Relaxed structures from a DFT study of an O vacancy holding one H in amorphous In-Ga-Zn oxide (In:Ga:Zn = 1:4:1)

They can include metastable forms and reference structures, such as a clean host or a free molecule. Learned potentials proposed many of the starting structures, and made any amorphous part.

A periodic cell (Ga48HIn12O101Zn12, net moment 1 μB), relaxed in r2SCAN:
174
Lattice="12.8658 0 0 0 12.8658 0 0 0 12.8658" pbc="T T T"
O 8.393 7.716 0.001
O 10.206 1.837 0.109
Ga 0.163 7.451 0.166
Zn 8.309 9.957 0.276
O 9.22 11.945 0.372
O 7.302 1.936 0.513
O 12.602 3.57 0.466
Ga 9.765 6.506 0.498
In 6.459 7.122 0.625
O 0.099 9.246 0.606
O 4.098 0.697 0.697
Ga 8.776 0.814 0.735
Zn 4.552 4.595 0.695
Ga 3.984 11.467 0.706
Ga 7.875 3.818 0.763
O 1.856 7.091 0.808
O 6.399 9.376 0.84
O 9.55 4.66 0.923
O 11.578 6.703 1.012
O 2.138 11.713 0.977
Ga 11.507 2.28 1.297
In 1.994 0.924 1.355
Ga 5.659 1.487 1.381
O 6.585 5.064 1.471
Zn 12.227 5.005 1.673
O 12.765 1.021 1.783
O 3.01 4.653 1.902
O 9.3 9.859 1.903
Ga 9.937 11.569 2.243
O 5.177 2.977 2.337
O 9.175 6.801 2.339
Ga 2.078 6.148 2.361
Ga 12.668 9.611 2.378
O 9.454 0.55 2.498
Ga 5.664 9.569 2.504
O 4.322 10.886 2.483
O 11.842 11.295 2.458
O 5.589 7.731 2.628
O 6.45 0.414 2.656
O 8.073 3.273 2.735
O 11.111 3.249 2.842
O 2.425 2.102 2.961
Ga 9.607 8.422 2.954
In 9.471 4.852 3.131
O 0.496 5.564 3.073
Ga 6.448 4.204 3.241
Ga 12.806 12.681 3.175
Ga 3.621 3.566 3.27
O 11.399 8.648 3.402
O 1.29 9.492 3.469
Zn 2.645 10.86 3.539
O 2.936 7.115 3.712
O 1.7 12.566 3.711
In 8.066 1.402 3.887
O 4.889 4.968 3.936
Ga 4.736 6.76 3.929
O 6.443 10.515 3.898
Ga 5.809 12.276 4.06
O 9.621 11.221 4.197
Ga 11.281 2.289 4.444
O 7.667 5.375 4.38
O 8.467 8.602 4.423
O 11.774 0.481 4.539
Ga 2.663 1.133 4.559
O 10.55 5.622 4.731
Ga 8.038 10.468 4.838
O 4.457 0.403 4.91
O 6.62 2.789 4.906
Ga 2.005 8.26 4.891
O 3.552 2.881 5.018
In 12.663 5.496 5.042
Ga 7.591 7.109 5.034
O 7.341 12.678 5.129
O 9.607 2.182 5.197
Ga 11.828 8.803 5.169
H 3.384 10.838 5.192
O 12.477 3.312 5.329
O 5.787 7.424 5.342
O 0.344 7.569 5.374
Ga 10.827 11.944 5.377
Ga 5.085 2.09 5.613
O 12.118 10.6 5.611
Zn 7.494 4.139 6.016
O 1.631 4.874 5.981
O 1.812 1.435 6.273
Ga 1.097 3.144 6.375
Ga 10.028 5.754 6.52
O 3.199 7.268 6.543
O 10.867 8.273 6.63
O 8.431 6.852 6.714
O 8.097 10.39 6.652
Ga 4.829 8.004 6.831
O 4.994 9.841 6.863
Ga 3.31 10.708 6.884
O 1.597 11.547 6.906
O 10.141 12.588 6.919
Zn 8.08 12.534 6.986
Ga 9.597 2.394 7.069
O 9.159 4.207 7.068
O 11.777 5.796 7.109
O 6.321 4.934 7.317
Ga 2.434 5.796 7.343
Ga 0.125 10.557 7.298
Zn 9.342 9.035 7.405
O 5.056 2.123 7.456
Ga 1.914 0.354 7.797
O 8.152 1.527 7.769
Ga 12.308 7.452 7.755
O 0.657 8.874 7.773
O 11.119 1.968 7.987
O 3.688 12.336 8.037
O 3.385 4.335 8.143
Ga 7.177 6.393 8.106
O 0.716 3.399 8.19
O 6.586 12.211 8.219
O 5.802 7.626 8.337
In 6.544 10.076 8.31
Ga 5.226 0.551 8.399
Ga 5.274 3.899 8.41
Ga 11.231 12.81 8.449
O 11.658 10.9 8.491
O 0.273 0.284 8.652
O 1.353 6.595 8.654
O 2.975 9.861 8.653
O 8.231 9.072 8.912
Ga 11.953 3.194 9.046
Ga 2.26 3.316 9.193
Ga 1.903 8.453 9.254
O 2.59 1.548 9.441
O 11.478 7.803 9.384
Ga 7.889 1.707 9.594
O 6.354 2.791 9.634
O 8.167 6.304 9.594
O 11.22 4.701 9.744
Ga 3.645 11.234 9.714
O 5.227 5.073 9.939
O 9.305 2.743 10.133
O 5.323 10.568 10.075
O 10.513 12.808 10.133
O 5.078 0.391 10.246
Zn 5.031 6.964 10.275
In 11.833 9.873 10.338
In 9.125 4.731 10.5
Ga 11.609 6.353 10.473
O 3.126 7.476 10.487
Zn 1.876 6.018 10.569
In 0.687 0.296 10.685
O 12.422 2.256 10.669
O 0.918 9.111 10.705
O 7.874 0.332 10.818
O 1.875 4.113 10.822
In 8.476 8.191 10.761
O 2.596 12.042 10.964
Ga 6.428 12.088 10.964
Zn 10.511 1.577 11.104
Ga 5.961 3.873 11.112
Zn 9.349 11.575 11.16
O 6.215 8.076 11.306
O 10.025 9.68 11.258
O 7.522 10.515 11.398
In 3.716 1.327 11.463
O 0.223 6.387 11.527
O 10.066 6.376 11.476
O 12.691 11.526 11.525
Ga 0.689 3.181 11.862
O 7.531 4.393 11.873
Ga 5.659 9.759 11.915
O 1.701 1.612 12.218
O 4.73 3.079 12.217
In 1.489 10.46 12.251
Zn 3.348 7.739 12.545
O 5.48 11.625 12.53
O 3.668 9.693 12.56
O 4.664 6.353 12.764

A periodic cell (Ga48HIn12O101Zn12, net moment 1 μB), relaxed in HSE06:
174
Lattice="12.8658 0 0 0 12.8658 0 0 0 12.8658" pbc="T T T"
O 10.228 1.814 0.122
Ga 0.163 7.449 0.177
Zn 8.285 9.972 0.295
O 9.21 11.947 0.382
O 7.314 1.936 0.53
O 12.614 3.564 0.463
Ga 9.766 6.504 0.498
In 6.459 7.13 0.634
O 0.111 9.245 0.612
O 4.114 0.701 0.679
Zn 4.546 4.598 0.694
Ga 3.977 11.443 0.697
Ga 8.788 0.818 0.751
Ga 7.874 3.822 0.764
O 1.849 7.08 0.818
O 6.388 9.371 0.845
O 9.542 4.663 0.937
O 11.582 6.692 1.009
O 2.141 11.723 0.951
In 2.011 0.917 1.341
Ga 11.529 2.276 1.298
Ga 5.663 1.488 1.385
O 6.603 5.075 1.471
Zn 12.236 4.999 1.676
O 12.792 1.026 1.786
O 3.006 4.648 1.911
O 9.289 9.867 1.914
O 5.188 2.992 2.316
O 9.194 6.81 2.339
Ga 9.936 11.57 2.251
Ga 2.078 6.141 2.37
Ga 12.667 9.622 2.378
O 9.438 0.54 2.51
Ga 5.661 9.573 2.51
O 4.303 10.857 2.467
O 11.844 11.305 2.453
O 5.602 7.74 2.644
O 6.445 0.432 2.67
O 8.076 3.282 2.748
O 11.112 3.238 2.837
O 2.469 2.071 2.942
Ga 9.604 8.431 2.958
In 9.465 4.862 3.124
O 0.502 5.552 3.082
Ga 6.453 4.215 3.231
Ga 12.814 12.686 3.172
Ga 3.635 3.556 3.259
O 11.392 8.671 3.403
O 1.28 9.499 3.473
Zn 2.646 10.857 3.557
O 2.94 7.118 3.706
O 1.701 12.564 3.721
In 8.067 1.417 3.888
O 4.896 4.972 3.92
Ga 4.737 6.762 3.928
O 6.444 10.537 3.891
Ga 5.829 12.297 4.079
O 9.626 11.22 4.205
Ga 11.279 2.29 4.439
O 7.67 5.384 4.376
O 8.456 8.603 4.421
O 11.773 0.482 4.527
Ga 2.676 1.128 4.554
O 10.557 5.594 4.72
Ga 8.041 10.47 4.831
O 4.468 0.412 4.916
O 6.615 2.789 4.906
Ga 2.004 8.258 4.888
O 3.555 2.879 5.002
In 12.667 5.495 5.044
Ga 7.586 7.11 5.038
O 7.359 12.695 5.124
O 9.614 2.165 5.201
Ga 11.836 8.813 5.165
H 3.421 10.869 5.208
O 12.472 3.308 5.329
O 5.785 7.415 5.345
O 0.338 7.569 5.351
Ga 10.833 11.95 5.376
Ga 5.082 2.1 5.617
O 12.12 10.605 5.615
Zn 7.489 4.143 6.007
O 1.613 4.864 6.001
O 1.822 1.439 6.27
Ga 1.081 3.135 6.381
Ga 10.024 5.733 6.502
O 3.208 7.241 6.543
O 10.866 8.307 6.626
O 8.088 10.398 6.642
O 8.436 6.839 6.709
Ga 4.828 7.983 6.836
O 4.985 9.817 6.88
Ga 3.306 10.695 6.891
O 1.597 11.536 6.913
O 10.159 12.583 6.924
O 9.164 4.194 7.048
Zn 8.083 12.545 6.984
Ga 9.603 2.387 7.069
O 11.765 5.822 7.091
O 6.338 4.923 7.333
Ga 2.431 5.788 7.348
Ga 0.125 10.548 7.297
Zn 9.32 9.039 7.4
O 5.055 2.124 7.457
Ga 1.91 0.347 7.786
O 8.169 1.524 7.783
Ga 12.273 7.472 7.751
O 0.647 8.864 7.767
O 11.115 1.972 8.001
O 3.677 12.332 8.044
Ga 7.187 6.388 8.113
O 0.715 3.385 8.195
O 3.386 4.335 8.158
O 6.566 12.218 8.194
O 5.793 7.59 8.335
In 6.535 10.101 8.294
Ga 5.209 0.553 8.403
Ga 5.277 3.901 8.415
O 11.68 10.908 8.503
Ga 11.236 12.811 8.458
O 0.281 0.29 8.655
O 1.37 6.597 8.66
O 2.966 9.852 8.655
O 8.189 9.067 8.899
Ga 11.956 3.191 9.058
Ga 2.258 3.312 9.195
Ga 1.893 8.446 9.257
O 2.599 1.551 9.45
O 11.478 7.8 9.39
Ga 7.89 1.711 9.599
O 6.35 2.786 9.633
O 8.182 6.312 9.598
O 11.221 4.7 9.741
Ga 3.638 11.224 9.71
O 5.242 5.074 9.939
O 5.323 10.579 10.065
O 10.503 12.813 10.131
O 5.072 0.395 10.248
O 9.293 2.752 10.155
Zn 5.022 6.971 10.255
In 11.831 9.879 10.336
In 9.124 4.738 10.507
Ga 11.602 6.351 10.476
O 3.118 7.475 10.501
Zn 1.861 6.017 10.566
In 0.708 0.293 10.676
O 12.429 2.248 10.673
O 0.91 9.133 10.693
O 7.856 0.32 10.8
O 1.86 4.109 10.818
In 8.442 8.216 10.76
O 2.59 12.031 10.953
Ga 6.414 12.083 10.963
Zn 10.513 1.582 11.105
Ga 5.966 3.87 11.106
O 10.016 9.682 11.219
Zn 9.341 11.579 11.165
O 6.202 8.08 11.305
O 7.512 10.508 11.405
In 3.725 1.335 11.464
O 10.073 6.349 11.489
O 0.216 6.417 11.522
O 12.698 11.534 11.51
Ga 0.697 3.165 11.862
O 7.534 4.375 11.87
Ga 5.654 9.757 11.914
O 1.713 1.605 12.212
O 4.722 3.091 12.198
In 1.478 10.468 12.242
O 5.472 11.613 12.524
Zn 3.342 7.736 12.55
O 3.658 9.695 12.551
O 4.671 6.368 12.8
O 8.385 7.704 12.854

A periodic cell (Ga48HIn12O101Zn12, charge -1), relaxed in r2SCAN:
174
Lattice="12.8658 0 0 0 12.8658 0 0 0 12.8658" pbc="T T T"
O 10.207 1.834 0.099
Ga 0.157 7.503 0.193
Zn 8.282 10 0.258
O 9.194 11.956 0.363
O 7.305 1.962 0.522
O 12.557 3.589 0.46
Ga 9.771 6.509 0.511
In 6.474 7.15 0.632
O 0.087 9.302 0.594
O 4.121 0.719 0.726
Ga 8.768 0.828 0.728
Zn 4.574 4.639 0.742
Ga 3.984 11.476 0.665
Ga 7.886 3.839 0.793
O 6.403 9.387 0.825
O 1.843 7.147 0.866
O 2.147 11.728 0.914
O 9.571 4.66 0.96
O 11.581 6.736 1.047
Ga 11.48 2.301 1.311
In 1.992 0.911 1.401
Ga 5.668 1.524 1.411
O 6.607 5.096 1.502
Zn 12.272 5.039 1.659
O 12.746 1.059 1.804
O 9.281 9.874 1.885
O 3.046 4.758 1.959
Ga 9.92 11.582 2.229
O 9.159 6.811 2.345
O 5.188 3.013 2.373
Ga 2.081 6.231 2.434
Ga 12.69 9.652 2.38
O 4.34 10.922 2.428
O 11.823 11.317 2.447
O 9.451 0.567 2.491
Ga 5.647 9.589 2.479
O 5.552 7.756 2.627
O 6.459 0.428 2.663
O 8.077 3.281 2.754
O 2.442 2.183 2.939
O 11.099 3.243 2.873
Ga 9.603 8.441 2.931
In 9.495 4.857 3.145
O 0.515 5.545 3.095
Ga 12.783 12.699 3.168
Ga 3.635 3.632 3.303
Ga 6.466 4.233 3.272
O 11.396 8.666 3.369
O 1.298 9.567 3.464
Zn 2.687 10.911 3.561
O 1.711 12.636 3.6
O 2.925 7.201 3.786
In 8.056 1.404 3.894
O 6.433 10.528 3.876
O 4.914 5.009 3.971
Ga 4.722 6.802 3.968
Ga 5.781 12.284 4.059
O 9.591 11.241 4.175
O 7.708 5.37 4.403
O 8.488 8.613 4.426
Ga 2.689 1.185 4.501
Ga 11.274 2.274 4.46
O 11.775 0.465 4.563
O 10.578 5.636 4.738
Ga 8.016 10.481 4.821
O 4.471 0.49 4.867
O 6.627 2.812 4.929
O 3.546 2.929 5.044
Ga 7.625 7.11 5.037
Ga 2.012 8.386 4.988
H 3.563 11.081 5.009
In 12.696 5.488 5.069
Ga 11.795 8.745 5.145
O 7.324 12.68 5.128
O 9.601 2.162 5.213
O 5.837 7.423 5.343
O 0.349 7.571 5.327
O 12.452 3.294 5.37
Ga 10.795 11.929 5.372
Ga 5.081 2.135 5.639
O 12.039 10.548 5.598
Zn 7.505 4.139 6.047
O 1.608 4.815 6.043
O 1.782 1.381 6.183
Ga 1.071 3.087 6.413
Ga 3.062 10.097 6.428
Ga 10.032 5.735 6.52
O 3.349 7.009 6.595
O 10.826 8.239 6.619
O 8.07 10.401 6.633
O 8.444 6.835 6.727
O 1.588 11.337 6.705
O 4.926 9.735 6.795
Ga 4.872 7.891 6.871
O 10.13 12.591 6.914
Zn 8.037 12.543 6.996
Ga 9.612 2.365 7.085
O 9.18 4.185 7.08
O 11.776 5.772 7.127
O 6.335 4.94 7.348
Ga 0.076 10.47 7.26
Ga 2.441 5.702 7.416
Zn 9.307 9.037 7.391
Ga 1.879 0.101 7.518
O 5.078 2.142 7.483
O 8.165 1.516 7.793
Ga 12.217 7.431 7.788
O 0.579 8.802 7.793
O 11.152 1.953 7.99
Ga 7.212 6.383 8.14
O 3.574 12.425 8.098
O 0.751 3.321 8.236
O 3.393 4.262 8.217
In 6.469 10.077 8.242
O 6.501 12.213 8.179
Ga 5.128 0.547 8.42
Ga 5.293 3.899 8.447
O 5.853 7.623 8.387
Ga 11.261 12.796 8.425
O 0.351 0.21 8.538
O 2.924 9.722 8.529
O 11.646 10.884 8.464
O 1.366 6.544 8.71
O 8.191 9.111 8.89
Ga 11.972 3.172 9.076
Ga 2.265 3.301 9.297
Ga 1.871 8.392 9.262
O 11.419 7.787 9.419
Ga 3.557 11.126 9.523
Ga 7.902 1.708 9.618
O 8.226 6.311 9.611
O 2.617 1.604 9.74
O 6.442 2.881 9.66
O 11.258 4.689 9.764
O 5.228 5.097 9.965
O 5.268 10.584 10.015
O 10.496 12.794 10.082
O 9.342 2.72 10.161
O 5.164 0.523 10.273
Zn 5.014 6.98 10.294
In 11.828 9.918 10.341
In 9.154 4.712 10.519
Ga 11.623 6.345 10.51
O 3.117 7.482 10.54
In 0.882 0.321 10.577
Zn 1.883 6.022 10.641
O 12.461 2.203 10.668
In 8.442 8.239 10.746
O 0.887 9.099 10.697
O 7.882 0.299 10.802
O 1.83 4.141 10.895
O 2.636 11.916 10.895
Ga 6.388 12.09 10.904
Zn 10.565 1.522 11.107
Ga 5.994 3.925 11.144
Zn 9.3 11.592 11.109
O 10.008 9.715 11.237
O 6.212 8.089 11.302
O 7.488 10.506 11.361
O 12.739 11.597 11.422
In 3.784 1.389 11.535
O 10.097 6.318 11.522
O 0.226 6.431 11.569
Ga 0.692 3.128 11.906
O 7.564 4.438 11.909
Ga 5.625 9.771 11.886
In 1.497 10.487 12.193
O 1.718 1.607 12.302
O 4.789 3.137 12.28
O 5.477 11.637 12.492
Zn 3.347 7.746 12.592
O 3.692 9.681 12.567
O 4.681 6.375 12.776
O 8.408 7.723 12.848

A periodic cell (Ga48HIn12O101Zn12, charge -1), relaxed in HSE06:
174
Lattice="12.8658 0 0 0 12.8658 0 0 0 12.8658" pbc="T T T"
O 10.231 1.81 0.113
Ga 0.159 7.498 0.2
Zn 8.251 10.036 0.28
O 9.181 11.96 0.372
O 7.319 1.962 0.539
O 12.572 3.584 0.461
Ga 9.774 6.5 0.51
In 6.482 7.158 0.642
O 0.101 9.298 0.595
O 4.139 0.724 0.709
Ga 8.782 0.834 0.747
Ga 3.98 11.456 0.657
Ga 7.886 3.841 0.795
Zn 4.578 4.647 0.751
O 6.398 9.382 0.831
O 1.837 7.132 0.874
O 2.152 11.737 0.89
O 9.565 4.658 0.98
O 11.588 6.729 1.049
Ga 11.503 2.299 1.312
In 2.006 0.902 1.39
Ga 5.674 1.524 1.416
O 6.624 5.102 1.504
Zn 12.28 5.034 1.664
O 12.769 1.061 1.806
O 9.265 9.883 1.896
O 3.043 4.745 1.966
Ga 9.92 11.582 2.24
O 9.174 6.818 2.341
O 5.201 3.022 2.361
Ga 2.082 6.217 2.439
Ga 12.687 9.66 2.374
O 4.324 10.896 2.414
O 11.824 11.325 2.441
O 9.436 0.555 2.504
Ga 5.645 9.592 2.486
O 5.567 7.764 2.644
O 6.454 0.444 2.678
O 8.08 3.286 2.769
O 2.483 2.151 2.923
O 11.1 3.23 2.87
Ga 9.597 8.447 2.93
In 9.489 4.862 3.14
O 0.522 5.532 3.106
Ga 12.79 12.702 3.164
Ga 3.649 3.62 3.294
Ga 6.471 4.24 3.267
O 11.386 8.69 3.365
O 1.29 9.569 3.46
Zn 2.689 10.907 3.568
O 1.712 12.631 3.604
O 2.931 7.202 3.773
In 8.057 1.419 3.897
O 6.436 10.549 3.869
O 4.919 5.012 3.955
Ga 4.725 6.803 3.968
Ga 5.801 12.303 4.078
O 9.598 11.239 4.185
O 7.712 5.375 4.401
O 8.479 8.611 4.423
Ga 2.7 1.176 4.496
Ga 11.275 2.275 4.459
O 11.776 0.466 4.551
O 10.582 5.606 4.729
Ga 8.02 10.479 4.812
O 4.477 0.49 4.879
O 6.619 2.811 4.933
O 3.548 2.924 5.03
Ga 7.625 7.108 5.042
Ga 1.999 8.379 4.965
H 3.577 11.072 5.026
In 12.698 5.489 5.072
Ga 11.797 8.763 5.135
O 7.338 12.7 5.125
O 9.609 2.141 5.217
O 5.841 7.412 5.345
O 0.334 7.574 5.295
O 12.448 3.292 5.374
Ga 10.802 11.939 5.373
Ga 5.077 2.139 5.645
O 12.046 10.559 5.599
Zn 7.498 4.141 6.044
O 1.592 4.811 6.061
O 1.786 1.38 6.174
Ga 1.064 3.081 6.415
Ga 3.053 10.07 6.438
Ga 10.025 5.705 6.502
O 3.364 6.983 6.578
O 10.815 8.288 6.611
O 8.055 10.414 6.621
O 8.452 6.82 6.724
O 1.59 11.321 6.712
O 4.917 9.71 6.803
Ga 4.875 7.869 6.872
O 10.147 12.587 6.921
Zn 8.031 12.553 6.994
Ga 9.62 2.352 7.085
O 9.183 4.165 7.063
O 11.76 5.808 7.106
Ga 0.077 10.458 7.259
O 6.358 4.931 7.371
Ga 2.448 5.699 7.416
Zn 9.277 9.051 7.386
Ga 1.869 0.091 7.499
O 5.074 2.144 7.486
O 8.179 1.511 7.807
Ga 12.158 7.466 7.779
O 0.566 8.785 7.782
O 11.15 1.955 8.004
O 3.555 12.435 8.108
O 0.758 3.305 8.237
O 3.398 4.264 8.23
Ga 7.224 6.383 8.154
In 6.448 10.104 8.221
O 6.474 12.222 8.155
Ga 5.108 0.554 8.43
O 5.842 7.589 8.385
Ga 11.269 12.8 8.434
O 0.362 0.22 8.54
Ga 5.297 3.901 8.455
O 2.915 9.709 8.525
O 11.672 10.893 8.474
O 1.407 6.543 8.72
O 8.139 9.108 8.871
Ga 11.983 3.169 9.081
Ga 2.266 3.305 9.303
Ga 1.861 8.384 9.265
O 11.414 7.784 9.427
Ga 3.547 11.119 9.511
Ga 7.902 1.712 9.623
O 8.241 6.329 9.623
O 6.429 2.867 9.666
O 11.26 4.69 9.74
O 2.627 1.62 9.771
O 5.244 5.098 9.969
O 5.262 10.592 10.002
O 10.492 12.804 10.081
O 9.327 2.73 10.183
O 5.144 0.518 10.28
Zn 5.003 6.988 10.275
In 11.827 9.933 10.343
In 9.156 4.721 10.522
Ga 11.623 6.337 10.507
In 0.903 0.32 10.57
Zn 1.879 6.024 10.641
O 3.114 7.49 10.562
O 12.471 2.203 10.671
In 8.391 8.287 10.745
O 0.879 9.123 10.68
O 7.862 0.279 10.774
O 1.823 4.14 10.896
O 2.615 11.888 10.876
Ga 6.367 12.083 10.899
Zn 10.571 1.534 11.107
Ga 6.006 3.927 11.141
Zn 9.291 11.602 11.108
O 9.997 9.727 11.192
O 6.196 8.096 11.302
O 7.476 10.494 11.364
O 12.742 11.611 11.414
In 3.798 1.421 11.544
O 10.127 6.261 11.546
O 0.225 6.46 11.559
Ga 0.703 3.117 11.909
O 7.574 4.419 11.907
Ga 5.612 9.767 11.888
In 1.485 10.496 12.181
O 1.73 1.604 12.305
O 4.793 3.156 12.273
O 5.473 11.624 12.489
Zn 3.345 7.746 12.603
O 3.689 9.684 12.564
O 4.693 6.394 12.816
O 8.405 7.7 12.826

A periodic cell (Ga48In12O102Zn12), relaxed in r2SCAN:
174
Lattice="12.8658 0 0 0 12.8658 0 0 0 12.8658" pbc="T T T"
O 8.424 7.73 0.003
O 10.246 1.847 0.116
Ga 0.185 7.449 0.143
Zn 8.32 9.979 0.29
O 9.247 11.96 0.377
O 7.332 1.954 0.526
O 12.649 3.582 0.481
Ga 9.796 6.517 0.498
O 0.068 9.248 0.546
In 6.491 7.134 0.639
O 4.122 0.712 0.705
Ga 8.808 0.832 0.735
Zn 4.578 4.607 0.722
Ga 4.013 11.482 0.726
Ga 7.902 3.836 0.772
O 1.875 7.105 0.801
O 9.578 4.672 0.927
O 6.416 9.383 0.853
O 11.608 6.703 1.012
O 2.163 11.722 0.981
Ga 11.551 2.288 1.303
In 2.022 0.934 1.359
Ga 5.683 1.509 1.385
O 6.618 5.079 1.489
Zn 12.261 5.014 1.694
O 12.799 1.02 1.794
O 3.029 4.671 1.932
O 9.312 9.876 1.914
O 5.198 2.999 2.341
O 9.188 6.812 2.339
Ga 12.63 9.59 2.319
Ga 9.957 11.585 2.251
Ga 2.109 6.183 2.366
O 11.858 11.298 2.445
O 9.471 0.563 2.502
Ga 5.681 9.578 2.521
O 4.344 10.902 2.505
O 5.633 7.74 2.649
O 6.462 0.442 2.673
O 8.101 3.288 2.751
O 11.153 3.27 2.84
O 2.45 2.095 2.978
Ga 9.602 8.433 2.965
In 9.5 4.868 3.136
O 0.526 5.611 3.085
Ga 12.844 12.664 3.177
Ga 3.644 3.569 3.289
Ga 6.474 4.218 3.255
O 1.253 9.413 3.346
O 11.393 8.652 3.403
Zn 2.621 10.792 3.51
O 2.981 7.154 3.706
O 1.735 12.533 3.733
In 8.094 1.414 3.896
Ga 4.773 6.775 3.947
O 6.48 10.528 3.901
O 4.915 4.98 3.957
Ga 5.83 12.278 4.059
O 9.655 11.24 4.208
Ga 11.327 2.311 4.444
O 7.697 5.384 4.398
O 8.485 8.621 4.444
O 11.813 0.501 4.528
Ga 2.682 1.116 4.572
O 10.592 5.645 4.726
Ga 2.044 8.322 4.821
O 6.644 2.783 4.921
Ga 8.068 10.496 4.854
O 4.46 0.348 4.95
O 3.597 2.86 5.022
Ga 7.621 7.12 5.048
In 12.71 5.546 5.051
Ga 11.878 8.855 5.147
O 7.364 12.69 5.137
O 9.65 2.194 5.196
O 12.512 3.346 5.333
O 3.016 9.822 5.253
O 5.822 7.444 5.357
O 0.42 7.647 5.395
Ga 10.863 11.975 5.379
Ga 5.116 2.06 5.63
O 12.182 10.648 5.595
Zn 7.526 4.134 6.027
O 1.675 4.901 5.974
O 1.839 1.455 6.283
Ga 1.134 3.17 6.374
Ga 10.067 5.763 6.514
O 3.224 7.326 6.511
O 10.919 8.335 6.615
O 8.477 6.871 6.723
O 8.143 10.426 6.667
Ga 4.856 8.073 6.816
O 5.056 9.91 6.929
O 1.669 11.584 6.917
O 10.184 12.62 6.923
Ga 3.28 10.58 6.951
Zn 8.117 12.562 6.995
Ga 9.644 2.406 7.068
O 9.206 4.219 7.062
O 11.822 5.851 7.09
O 6.368 4.94 7.33
Ga 2.485 5.846 7.32
Ga 0.176 10.605 7.29
Zn 9.369 9.045 7.396
O 5.088 2.127 7.471
Ga 12.343 7.513 7.734
Ga 1.981 0.378 7.815
O 8.195 1.554 7.774
O 0.708 8.921 7.779
O 11.164 1.987 7.991
O 3.425 4.374 8.123
Ga 7.203 6.42 8.104
O 3.732 12.337 8.075
O 0.755 3.432 8.19
O 5.802 7.62 8.329
In 6.595 10.126 8.345
O 6.651 12.256 8.27
Ga 5.254 0.56 8.428
Ga 5.309 3.916 8.416
O 11.709 10.933 8.487
Ga 11.279 12.839 8.453
O 0.327 0.311 8.661
O 1.408 6.621 8.651
O 3.01 9.851 8.717
O 8.252 9.06 8.904
Ga 11.993 3.217 9.048
Ga 2.306 3.353 9.182
Ga 1.925 8.451 9.283
O 2.651 1.588 9.438
O 11.516 7.829 9.37
Ga 7.921 1.718 9.601
O 6.388 2.809 9.644
O 8.177 6.319 9.604
O 11.235 4.726 9.712
Ga 3.683 11.262 9.736
O 5.236 5.08 9.953
O 9.333 2.76 10.143
O 5.357 10.595 10.103
O 10.554 12.831 10.136
O 5.119 0.415 10.28
Zn 5.065 6.986 10.251
In 11.866 9.894 10.334
In 9.146 4.749 10.5
Ga 11.634 6.37 10.451
O 3.16 7.485 10.511
Zn 1.918 6.025 10.573
In 0.714 0.314 10.695
O 12.454 2.286 10.673
O 0.937 9.112 10.721
O 7.916 0.353 10.844
O 1.919 4.125 10.825
In 8.499 8.209 10.769
O 2.621 12.066 10.977
Ga 6.465 12.11 10.996
Zn 10.543 1.6 11.108
Ga 5.987 3.889 11.124
O 10.053 9.701 11.237
Zn 9.389 11.595 11.169
O 6.234 8.088 11.313
O 7.553 10.525 11.407
In 3.741 1.353 11.471
O 0.247 6.379 11.509
O 10.098 6.392 11.471
O 12.722 11.54 11.526
Ga 0.726 3.204 11.865
O 7.556 4.414 11.883
Ga 5.681 9.771 11.928
O 1.727 1.629 12.222
O 4.764 3.094 12.239
In 1.515 10.47 12.258
Zn 3.383 7.751 12.554
O 3.692 9.711 12.571
O 5.519 11.637 12.56
O 4.689 6.367 12.807
